Relaxed surfaces of Cu27Se16 (Pmm2)

Miller indices refer to the conventional cell with roughly a = 8.7 Å, b = 8.8 Å, c = 9.4 Å. A slab's termination, or an adsorbate's site, needn't be the most stable one. Unless it was free, the lattice is the bulk crystal's, which may come from another functional.

A (001) slab (54 Cu and 32 Se atoms), relaxed in r2SCAN with the first 45 atoms held:
86
Lattice="8.7489 0 0 0 8.7986 0 0 0 32.6651" pbc="T T F"
Cu 0 0 11.428
Cu 4.374 0 11.793
Cu 4.374 4.399 12.149
Se 0 2.013 12.835
Se 0 6.786 12.835
Cu 2.182 3.142 12.955
Cu 6.567 3.142 12.955
Cu 2.182 5.657 12.955
Cu 6.567 5.657 12.955
Se 4.374 2.026 13.092
Se 4.374 6.773 13.092
Cu 0 4.399 13.774
Cu 0 0 14.191
Cu 4.374 0 14.604
Se 2.02 4.399 15.186
Se 6.729 4.399 15.186
Cu 3.12 2.193 15.333
Cu 5.629 2.193 15.333
Cu 3.12 6.606 15.333
Cu 5.629 6.606 15.333
Se 2.004 0 15.519
Se 6.745 0 15.519
Cu 4.374 4.399 16.158
Cu 0 4.399 16.507
Se 4.374 2.373 17.571
Se 4.374 6.426 17.571
Cu 2.168 1.261 17.659
Cu 6.58 1.261 17.659
Cu 2.168 7.538 17.659
Cu 6.58 7.538 17.659
Se 0 2.353 17.79
Se 0 6.446 17.79
Cu 4.374 0 18.497
Cu 4.374 4.399 18.874
Cu 0 4.399 19.098
Se 2.349 0 19.899
Se 6.4 0 19.899
Cu 1.246 2.204 20.002
Cu 7.503 2.204 20.002
Cu 1.246 6.595 20.002
Cu 7.503 6.595 20.002
Se 2.349 4.399 20.171
Se 6.4 4.399 20.171
Cu 0 0 20.865
Cu 4.374 0 21.23
Se 4.374 2.32 7.558
Se 4.374 6.479 7.558
Cu 4.374 0 8.066
Se 0 2.136 8.341
Se 0 6.663 8.341
Cu 2.39 1.451 8.525
Cu 6.359 1.451 8.525
Cu 0 4.399 8.461
Cu 2.39 7.347 8.525
Cu 6.359 7.347 8.525
Cu 4.374 4.399 8.792
Se 2.373 0 10.51
Se 6.375 0 10.51
Cu 1.233 2.216 10.6
Cu 7.516 2.216 10.6
Se 2.482 4.399 10.62
Se 6.267 4.399 10.62
Cu 1.233 6.583 10.6
Cu 7.516 6.583 10.6
Cu 0 4.399 11.043
Cu 4.374 4.399 21.641
Se 0 1.957 22.336
Se 0 6.841 22.336
Cu 2.121 3.165 22.358
Cu 6.628 3.165 22.358
Cu 2.121 5.634 22.358
Cu 6.628 5.634 22.358
Se 4.374 2.025 22.453
Se 4.374 6.774 22.453
Cu 0 4.399 23.351
Cu 0 0 23.934
Cu 4.374 4.399 24.404
Cu 2.979 2.064 24.486
Cu 5.77 2.064 24.486
Cu 2.979 6.734 24.486
Cu 5.77 6.734 24.486
Se 2.06 4.399 24.76
Se 6.689 4.399 24.76
Cu 4.374 0 24.851
Se 2.055 0 25.293
Se 6.694 0 25.293

A (110) slab (54 Cu and 32 Se atoms), relaxed in r2SCAN with the first 33 atoms held:
86
Lattice="9.4373 0 0 0 12.408 0 0 0 25.8989" pbc="T T F"
Cu 4.735 0.645 10.829
Cu 7.06 5.534 10.847
Cu 9.403 6.853 10.836
Cu 2.356 11.719 10.833
Se 2.493 1.648 11.6
Se 9.3 4.513 11.608
Se 7.191 7.837 11.615
Se 4.587 10.713 11.604
Se 6.972 1.402 11.845
Se 0.135 10.945 11.838
Se 4.92 4.756 11.853
Se 2.236 7.596 11.855
Cu 4.735 2.414 12.608
Cu 7.06 3.746 12.625
Cu 9.403 8.61 12.604
Cu 2.356 9.935 12.606
Cu 0.829 6.169 13.274
Cu 3.592 6.169 13.274
Cu 1.55 12.373 13.274
Cu 5.559 12.373 13.274
Cu 8.275 12.373 13.274
Cu 2.356 2.402 13.942
Cu 9.403 3.727 13.944
Cu 7.06 8.592 13.923
Cu 4.735 9.924 13.94
Se 0.135 1.393 14.71
Se 2.236 4.742 14.693
Se 4.92 7.582 14.695
Se 6.972 10.936 14.703
Se 4.587 1.625 14.944
Se 7.191 4.5 14.933
Se 9.3 7.825 14.94
Se 2.493 10.69 14.947
Se 7.635 4.651 7.245
Se 3.161 10.738 7.352
Cu 5.442 3.976 8.116
Se 2.951 4.144 8.102
Cu 7.409 2.46 8.196
Se 0.277 1.569 8.34
Cu 1.914 12.333 8.34
Cu 5.148 11.547 8.391
Se 5.164 1.561 8.487
Cu 6.49 6.206 8.477
Se 0.324 7.78 8.487
Se 4.829 7.801 8.605
Se 7.428 10.712 8.552
Cu 1.379 5.692 8.746
Cu 1.373 9.889 8.774
Cu 8.671 4.521 9.309
Cu 2.621 7.653 9.455
Cu 3.703 9.942 9.549
Cu 6.983 0.415 9.563
Cu 4.297 5.647 9.581
Cu 9.313 11.867 9.619
Cu 1.453 3.196 9.816
Cu 6.096 9.313 10.024
Cu 8.658 9.258 10.125
Cu 3.98 3.171 10.179
Cu 8.709 2.091 10.39
Cu 2.307 5.24 11.055
Cu 2.374 0.643 15.805
Cu 0.012 5.436 15.844
Cu 7.105 6.833 15.817
Cu 4.792 11.667 15.837
Cu 8.136 2.687 16.115
Cu 3.369 8.65 16.069
Cu 3.243 3.038 16.318
Cu 7.967 9.245 16.311
Cu 5.748 3.243 16.522
Cu 1.03 9.477 16.489
Cu 4.807 6.868 17.132
Cu 0.002 0.734 17.162
Cu 7.13 0.066 17.761
Cu 2.478 6.296 17.76
Se 4.368 4.667 17.904
Se 9.059 10.899 17.872
Se 2.061 1.593 18.082
Se 6.796 7.798 18.091
Cu 4.695 9.183 18.15
Cu 0.005 3.017 18.212
Se 0.294 5.398 18.221
Se 2.436 8.551 18.243
Cu 6.854 10.14 18.247
Se 4.969 11.567 18.219
Se 7.206 2.307 18.265
Cu 2.16 3.95 18.259
